Relaxed structures: amorphous B58N29C8H5 at 2.771 g/cm³

A learned potential made each cell by melting and quenching, and DFT then relaxed it at 0 K.

A cell of the glass, at a fixed density (B59C8H5N30), relaxed in r2SCAN+rVV10:
102
Lattice="8.8562 0 0 0 8.8562 0 0 0 8.8562" pbc="T T T"
N 6.463 2.452 0.083
N 1.449 3.458 0.371
C 8.068 4.651 0.434
B 4.174 6.127 0.447
B 7.888 3.042 0.489
B 0.828 4.913 0.635
B 3.003 8.197 0.563
B 7.867 8.571 0.589
N 8.662 7.385 0.697
B 1.813 0.833 0.816
B 5.552 8.186 0.77
B 5.125 4.665 0.941
N 2.795 6.727 0.852
C 3.496 1.188 1.168
B 6.175 1.627 1.261
N 4.2 8.648 1.318
C 6.713 0.207 1.438
B 6.895 5.005 1.542
B 5.536 6.275 1.501
B 1.198 2.737 1.67
C 8.437 2.359 1.888
B 0.684 1.026 2.021
B 0.161 6.781 1.982
N 1.042 5.547 2.066
B 3.975 5.226 2.297
B 2.564 6.181 2.273
B 7.76 0.857 2.397
N 5.412 2.257 2.381
B 5.525 3.772 2.521
B 3.898 1.8 2.666
B 4.233 8.174 2.801
N 1.697 3.327 2.965
C 7.036 4.335 3.018
B 5.168 6.801 3.04
B 7.971 3.132 3.168
H 5.806 1.899 3.266
B 1.168 4.697 3.261
N 8.708 7.336 3.25
N 4.291 4.253 3.374
C 1.292 0.743 3.503
B 3.179 3.116 3.495
C 2.877 7.24 3.484
B 8.778 8.785 3.506
N 3.925 0.577 3.65
B 2.566 8.764 3.572
B 1.262 2.227 4.052
B 7.063 5.431 4.117
B 7.556 1.078 4.188
N 5.763 6.176 4.315
N 8.499 2.445 4.436
B 8.598 6.321 4.356
N 0.786 5.17 4.525
B 4.655 4.99 4.628
B 4.832 0.31 4.796
N 6.102 1.116 4.824
N 2.53 2.704 4.957
H 3.646 5.613 4.985
B 3.239 7.006 5.045
H 7.334 4.526 5.274
B 5.8 7.279 5.298
B 8.17 8.767 5.329
H 1.221 0.54 5.568
N 5.122 4.114 5.677
B 0.934 5.924 5.735
C 4.464 7.85 5.685
B 8.389 2.709 5.894
B 8.127 6.731 5.901
B 3.206 2.01 6.042
N 7.094 7.82 5.986
N 0.439 0.171 6.094
B 6.006 1.723 6.129
B 6.418 4.49 6.084
N 2.201 6.591 6.119
B 1.979 3.239 6.34
N 7.216 2.326 6.616
N 0.592 3.117 6.737
B 4.335 3.607 6.785
B 4.518 1.849 7.033
N 8.741 6.07 7.042
N 2.897 4.149 7.144
N 6.547 5.132 7.316
B 2.839 5.63 7.346
B 4.515 7.54 7.334
H 3.185 0.158 7.358
B 6.833 8.368 7.41
B 2.623 1.729 7.534
B 2.01 7.29 7.463
B 0.51 0.07 7.551
N 4.269 6.026 7.772
B 7.82 5.226 7.902
N 3.166 8.142 7.882
B 7.495 1.887 7.99
B 5.266 4.893 7.993
N 7.914 0.322 8.074
N 5.676 8.099 8.105
N 1.378 1.182 8.206
B 0.534 2.595 8.16
B 0.53 7.083 8.265
B 5.123 3.216 8.502
B 2.723 3.363 8.468
B 3.818 2.082 8.733
B 1.844 6.084 8.666

A cell of the glass, at a fixed density (B61C9H5N30), relaxed in r2SCAN+rVV10:
105
Lattice="8.941 0 0 0 8.941 0 0 0 8.941" pbc="T T T"
C 1.035 3.358 0.081
B 0.76 5.015 0.121
B 0.489 1.814 0.413
B 2.403 7.387 0.507
B 0.61 7.752 0.548
N 1.981 1.316 0.648
H 5.274 2.195 0.581
N 4.508 1.539 0.673
B 6.922 5.736 0.687
B 5.66 4.504 0.871
C 6.622 8.83 0.871
B 5.012 0.047 0.972
H 6.098 3.402 0.994
C 8.194 4.912 0.963
H 1.605 5.33 1.042
B 1.802 8.891 1.099
B 4 4.881 1.21
B 7.047 7.332 1.347
B 3.284 2.126 1.434
B 1.704 3.938 1.378
B 3.567 6.519 1.36
N 3.144 3.705 1.712
N 8.648 7.463 1.814
B 7.094 0.912 1.921
N 8.641 1.334 1.884
B 2.983 8.03 1.989
B 0.364 8.836 2.004
B 8.386 4.17 2.248
N 4.32 8.67 2.349
B 5.456 5.19 2.395
N 0.804 3.757 2.562
N 5.902 6.688 2.679
B 4.468 7.204 2.688
N 1.749 8.749 2.698
C 6.087 1.426 2.995
N 3.34 1.859 2.977
B 0.124 2.41 2.989
B 0.124 6.638 2.975
B 4.572 0.955 3.171
N 7.756 3.317 3.293
B 3.481 3.468 3.271
N 1.426 6.071 3.34
B 2.171 0.971 3.552
B 6.367 2.795 3.56
C 4.99 4.28 3.687
B 1.321 4.662 3.749
B 6.682 7.19 3.749
N 7.997 6.607 3.929
N 3.861 6.805 4.087
N 0.955 1.717 4.176
N 2.453 3.955 4.318
B 2.335 6.757 4.28
H 2.772 0.321 4.5
B 5.746 0.74 4.476
B 4.46 5.476 4.658
B 7.801 3.696 4.812
N 6.141 8.121 4.776
B 6.042 3.771 4.903
B 3.932 0.815 5.083
B 8.809 1.226 5.087
B 1.979 2.846 5.126
N 8.939 4.717 5.156
B 8.167 5.948 5.155
B 4.719 7.453 5.284
B 6.34 2.063 5.399
H 0.36 8.164 5.402
N 1.849 7.26 5.521
N 7.876 2.252 5.566
N 3.305 2.049 5.725
N 8.602 8.866 5.756
B 7.129 8.168 5.996
N 4.079 8.59 6.04
C 4.888 6.069 6.081
N 5.612 3.113 6.277
N 7.547 6.627 6.35
C 1.136 2.986 6.521
B 4.164 3.013 6.5
B 0.635 4.449 6.459
B 2.61 8.127 6.503
B 2.01 6.308 6.744
B 2.174 1.784 6.754
B 6.275 5.845 6.825
B 8.484 2.439 7.007
B 3.484 5.436 6.958
N 1.788 0.345 7.082
B 5.08 0.126 7.192
B 6.44 3.986 7.221
N 6.478 8.791 7.165
B 0.322 0.132 7.301
B 8.589 6.648 7.449
C 3.48 3.89 7.525
C 0.736 5.588 7.528
N 7.697 3.497 7.7
B 2.1 3.114 7.837
B 4.68 6.354 7.824
B 3.027 7.058 7.876
N 8.612 1.258 8.054
B 2.579 1.128 8.218
N 8.709 7.901 8.206
B 5.941 5.307 8.323
B 7.364 0.021 8.373
B 4.147 0.718 8.38
B 4.365 4.694 8.518
B 8.438 3.811 8.872
B 4.13 7.753 8.871

A cell of the glass, at a fixed density (B59C8H5N30), relaxed in r2SCAN+rVV10:
102
Lattice="8.8562 0 0 0 8.8562 0 0 0 8.8562" pbc="T T T"
B 8.428 4.893 0.313
C 1.546 1.25 0.373
B 8.247 3.202 0.434
B 5.404 5.241 0.386
N 0.977 5.553 0.602
B 5.111 1.902 0.765
N 3.816 2.623 0.793
N 4.713 0.42 0.875
B 6.659 2.44 0.876
B 0.811 2.469 0.961
B 0.469 7.155 1.012
B 7.084 8.233 1.3
B 7.512 1.128 1.483
B 7.273 5.665 1.47
B 5.453 8.13 1.479
B 1.905 0.409 1.611
B 1.61 4.763 1.716
B 7.99 4.2 1.815
N 5.423 4.857 1.787
C 7.902 6.993 1.831
N 1.388 7.974 1.945
N 1.617 3.265 1.983
H 2.976 6.371 2.022
B 3.026 2.587 2.207
B 6.349 3.744 2.269
N 2.803 5.444 2.435
B 4.189 0.37 2.473
N 2.819 1.064 2.636
N 4.559 7.711 2.561
C 7.984 1.632 2.815
B 4.233 4.804 2.761
B 6.69 0.498 2.937
B 0.444 4.034 2.95
B 7.855 3.142 3.227
N 3.958 3.282 3.219
B 5.306 2.599 3.319
B 1.005 7.848 3.318
N 5.285 1.046 3.376
B 8.022 7.095 3.356
B 4.889 7.049 3.796
B 2.268 5.691 3.85
N 7.454 8.456 3.857
N 4.699 5.591 4.009
B 8.41 0.846 4.06
C 6.45 3.541 4.07
N 0.931 0.182 4.23
B 2.27 0.984 4.151
C 0.929 4.91 4.262
N 7.39 6.123 4.405
B 0.962 6.564 4.425
B 3.437 3.181 4.7
B 6.051 5.121 4.677
B 4.947 0.367 4.92
C 2.099 2.454 4.922
B 8.363 5.12 4.946
B 3.509 5.47 5.016
B 6.993 7.622 4.997
N 5.454 7.727 5.016
B 2.127 4.257 5.114
C 3.292 0.09 5.157
N 8.164 1.711 5.346
B 6.799 2.552 5.414
H 4.271 3.317 5.558
B 2.733 7.477 5.621
B 0.584 8.556 5.7
N 5.884 1.271 5.806
N 1.221 7.207 5.839
B 0.788 2.17 5.916
N 5.833 5.539 6.143
N 7.814 8.187 6.148
N 3.609 6.42 6.242
B 7.328 0.773 6.33
B 8.252 4.247 6.382
B 5.093 6.897 6.361
B 2.74 0.666 6.487
H 5.318 1.533 6.615
N 1.2 0.754 6.653
N 0.602 3.418 6.803
N 6.94 3.381 6.77
B 1.977 4.123 6.918
B 6.532 4.804 7.094
B 0.618 6.717 7.204
B 8.144 5.586 7.43
B 7.919 7.407 7.487
B 3.229 5.779 7.597
N 3.5 0.88 7.659
N 7.489 1.141 7.742
N 5.209 7.777 7.689
H 0.367 3.129 7.771
N 2.777 3.253 7.774
B 7.216 2.52 8.014
B 0.915 0.426 8.11
B 1.615 5.776 8.085
H 2.557 6.722 8.25
B 4.417 8.843 8.252
C 0.314 7.913 8.417
B 2.828 1.933 8.534
N 4.138 5.124 8.565
B 6.904 5.764 8.554
B 6.394 7.512 8.575
B 3.655 3.781 8.698
B 7.713 8.844 8.654

A cell of the glass, at a fixed density (B60C8H6N30), relaxed in r2SCAN+rVV10:
104
Lattice="8.8862 0 0 0 8.8862 0 0 0 8.8862" pbc="T T T"
B 8.25 7.625 0.03
N 1.698 5.376 0.147
N 8.16 6.191 0.052
B 1.666 8.269 0.187
C 4.392 5.762 0.381
B 4.983 0.727 0.507
B 5.833 2.788 0.633
C 6.382 1.304 0.671
B 2.627 1.699 0.909
N 8.699 3.917 0.924
B 0.255 5.406 0.875
B 8.666 0.967 1.038
B 2.879 6.013 0.958
N 0.209 8.356 1.01
N 2.701 7.59 1.116
N 2.206 3.105 1.185
B 5.409 6.258 1.427
B 7.359 3.8 1.61
B 3.948 8.385 1.582
B 3.903 1.282 1.754
B 0.821 3.133 1.885
B 5.759 3.74 1.985
N 5.124 7.53 2.013
B 7.118 1.311 2.053
B 3.251 3.81 2.1
C 6.377 5.253 2.195
N 2.802 5.221 2.302
N 0.217 5.946 2.345
B 4.534 2.785 2.368
B 0.136 7.541 2.408
B 8.668 1.638 2.536
H 6.877 7.563 2.585
B 2.622 7.812 2.709
C 7.449 2.818 2.831
B 7.784 5.435 3.021
B 3.509 0.415 3.111
B 1.401 5.214 3.09
N 7.71 7.835 3.114
B 7.418 0.426 3.348
N 0.945 3.767 3.257
B 3.142 6.297 3.341
N 1.21 8.124 3.274
B 0.902 0.709 3.422
B 4.795 7.612 3.469
B 5.962 2.787 3.599
B 5.645 5.252 3.59
B 8.4 3.549 3.888
N 4.63 6.204 4.017
C 4.614 0.117 4.123
N 1.805 1.41 4.257
N 1.973 5.985 4.284
B 5.723 1.247 4.376
B 1.403 2.881 4.496
N 5.975 4.151 4.474
B 7.471 4.941 4.61
B 1.287 7.318 4.663
B 7.624 7.936 4.695
C 7.253 0.582 4.906
H 6.623 7.209 4.928
C 8.817 2.888 5.295
N 2.454 3.591 5.344
H 2.142 8.012 5.278
B 2.61 5.214 5.427
B 4.225 5.845 5.439
H 3.31 3.055 5.455
C 8.83 7.324 5.514
B 4.424 0.446 5.615
B 1.913 0.855 5.622
B 7.636 6.331 5.562
B 8.193 1.531 5.849
B 5.489 4.151 5.836
B 6.076 0.849 6.017
B 8.192 4.067 5.98
N 3.153 0.927 6.304
N 0.638 0.78 6.505
B 4.328 7.069 6.508
B 1.613 3.867 6.569
N 1.709 5.275 6.627
B 5.357 5.639 6.747
B 0.51 8.143 6.719
N 6.869 1.751 6.934
N 6.795 6.31 6.881
B 5.176 8.494 6.934
B 6.014 2.995 7.003
B 6.592 7.77 7.234
H 3.364 6.92 7.344
N 7.937 4.181 7.416
B 3.254 0.702 7.699
B 1.553 6.112 7.739
B 0.983 1.551 7.818
N 1.272 3.101 7.756
B 7.628 5.527 7.811
N 1.363 7.538 7.763
B 4.445 6.388 7.941
N 7.546 8.433 8.001
N 4.509 0.268 8.145
B 7.282 1.069 8.245
H 3.265 3.923 8.234
N 5.436 3.388 8.275
B 4.875 4.687 8.265
B 8.725 3.295 8.394
N 8.622 1.704 8.642
N 2.083 0.88 8.652
B 2.173 3.883 8.748

A cell of the glass, at a fixed density (B61C8H5N30), relaxed in r2SCAN+rVV10:
104
Lattice="8.9109 0 0 0 8.9109 0 0 0 8.9109" pbc="T T T"
N 6.114 4.954 0.06
B 3.746 2.353 0.158
B 0.054 0.119 0.256
B 7.423 4.584 0.441
B 3.908 7.121 0.451
N 2.526 7.778 0.577
H 7.709 0.698 0.719
N 3.6 1.123 0.835
B 1.155 2.473 0.776
N 5.207 8.133 0.846
B 2.455 0.312 0.87
B 5.034 0.82 0.902
C 8.907 7.598 0.872
N 1.138 0.929 1.013
B 5.018 4.875 0.952
N 3.916 5.759 1.015
N 7.553 3.331 1.169
B 1.371 7.028 1.176
B 6.059 2.77 1.279
B 2.799 5.16 1.702
N 1.549 5.793 1.806
N 5.172 3.798 1.855
B 7.34 0.746 1.976
N 6.011 1.434 2.006
B 8.686 2.943 2.116
B 5.879 7.603 2.058
H 5.9 6.331 2.252
N 2.842 3.919 2.417
B 8.533 7.5 2.464
B 1.651 3.15 2.645
N 7.13 8.278 2.557
B 0.823 0.813 2.718
N 8.392 1.555 2.738
B 4.099 3.359 2.654
B 0.701 5.361 2.979
N 8.347 6.122 3.031
N 0.399 3.844 3.125
N 3.325 8.824 3.101
B 3.208 1.312 3.342
C 0.78 8.293 3.328
N 1.843 1.817 3.409
H 6.57 4.368 3.381
B 4.572 8.326 3.363
B 5.59 1.606 3.467
N 4.267 2.228 3.496
B 5.211 6.678 3.475
B 2.281 7.968 3.881
N 4.097 5.903 3.961
B 2.739 6.376 4.092
B 6.782 8.365 4.056
N 5.47 0.223 4.169
B 8.012 1.551 4.236
B 7.614 5.966 4.201
H 4.317 4.971 4.313
N 6.668 2.295 4.401
B 6.923 3.84 4.382
N 1.628 5.506 4.374
N 6.424 6.888 4.396
B 8.837 3.648 4.536
B 0.128 8.202 4.71
N 7.844 0.167 4.836
B 1.629 2.056 4.903
N 0.165 2.234 5.167
B 7.984 4.746 5.358
B 0.857 5.014 5.384
C 2.331 8.632 5.421
B 4.868 0.487 5.583
B 5.949 2.004 5.652
B 6.063 6.882 5.813
B 6.26 4.341 5.935
C 3.326 0.842 5.973
C 2.772 2.317 5.981
B 8.815 7.279 6.149
B 3.933 3.32 6.171
B 7.575 0.357 6.346
N 5.411 3.134 6.344
N 5.607 5.593 6.405
B 8.591 1.841 6.622
C 6.055 0.82 6.682
N 3.402 4.511 6.729
B 5.442 8.241 6.741
B 1.295 8.257 6.657
B 7.279 7.596 6.837
B 3.006 8.468 6.804
B 4.175 5.674 6.852
B 7.84 4.332 7.127
B 0.741 4.665 7.052
B 2.3 3.537 7.162
H 0.752 1.517 7.26
B 0.925 6.44 7.302
B 0.07 0.329 7.425
C 7.667 2.725 7.547
B 4.071 7.181 7.513
B 6.115 2.193 7.608
B 6.485 5.523 7.687
B 2.295 7.488 7.948
N 6.925 6.962 8.146
B 8.799 5.161 8.367
B 5.554 7.61 8.408
B 1.185 3.82 8.509
C 2.453 3.139 8.815
N 5.33 2.182 8.872
B 8.411 2.926 8.857
B 8.202 6.689 8.876

A cell of the glass, at a fixed density (B62C9H5N31), relaxed in r2SCAN+rVV10:
107
Lattice="9.0026 0 0 0 9.0026 0 0 0 9.0026" pbc="T T T"
B 3.569 8.076 0.061
B 2.964 5.201 0.181
H 5.639 8.456 0.291
B 1.027 8.476 0.434
C 6.122 0.386 0.655
B 8.736 2.063 0.673
N 0.958 3.027 0.654
N 1.63 5.646 0.815
B 6.947 7.12 0.772
B 7.546 8.709 0.825
N 8.904 0.346 0.933
B 4.102 3.084 1.095
B 4.774 5.566 1.088
C 2.368 8.206 1.16
N 3.747 4.536 1.406
H 6.661 2.117 1.527
B 0.903 4.418 1.497
N 3.174 2.109 1.691
C 7.642 2.546 1.652
B 1.865 6.82 1.67
H 5.13 2.948 1.944
N 8.588 4.965 1.94
B 5.807 6.603 1.948
B 1.777 2.481 1.982
B 5.42 0.182 2.077
B 7.546 3.985 2.137
N 5.045 7.873 2.373
B 8.834 0.257 2.534
B 4.252 2.369 2.705
B 2.443 8.268 2.73
N 1.726 3.95 2.764
C 0.757 1.73 2.947
B 3.151 4.554 2.904
B 8.839 6.003 2.884
B 8.275 1.95 2.963
N 4.997 1.175 3.19
N 6.65 4.308 3.225
B 1.345 6.761 3.25
B 6.436 5.874 3.376
B 4.021 7.793 3.413
B 2.94 6.115 3.713
B 8.173 8.13 3.729
B 0.997 8.38 3.707
N 4.03 3.476 3.774
N 7.829 6.599 3.796
B 3.849 0.449 3.99
B 1.487 1.029 4.082
B 1.125 3.979 4.11
B 5.347 4.132 4.122
N 7.497 2.072 4.256
B 6.034 1.336 4.398
B 7.351 3.586 4.489
N 5.407 5.617 4.547
N 2.844 1.294 4.588
B 4.307 6.555 4.607
C 8.749 4.343 4.859
B 1.527 6.857 4.915
B 4.818 8.213 4.936
B 3.23 2.688 5.022
C 6.2 8.921 4.96
B 0.372 0.169 5.074
B 8.238 5.902 5.177
B 8.405 1.501 5.28
N 2 3.55 5.292
N 6.127 3.627 5.421
B 7.662 8.771 5.398
B 2.933 6.231 5.654
B 5.572 2.273 5.914
B 0.595 3.545 5.923
B 5.902 5.037 5.916
N 0.416 6.608 5.895
B 4.034 7.362 6.093
N 7.152 5.805 6.272
N 4.09 2.489 6.399
B 2.234 4.678 6.419
H 1.985 8.687 6.371
N 1.003 8.989 6.439
N 8.864 2.298 6.551
B 0.71 5.33 6.642
B 6.572 0.161 6.75
N 7.748 8.166 6.845
B 4.968 8.442 6.871
B 0.949 1.337 7.041
B 0.223 7.812 7.004
N 4.923 5.01 7.09
B 6.966 6.986 7.107
N 6.401 1.589 7.22
B 3.396 1.399 7.328
B 4.061 6.227 7.281
B 4.114 3.637 7.471
B 7.589 2.514 7.563
N 2.019 1.78 7.777
B 7.654 5.179 7.764
N 0.084 5.206 7.922
C 4.121 0.223 7.96
N 7.119 3.829 8.049
C 2.73 4.174 7.954
N 6.762 6.4 8.439
N 0.751 7.519 8.359
B 5.435 1.379 8.505
H 8.2 1.836 8.532
B 1.861 3.043 8.481
B 5.435 5.662 8.487
B 5.893 3.937 8.715
B 0.786 6.156 8.71
N 4.91 2.874 8.811
C 3.973 6.516 8.802
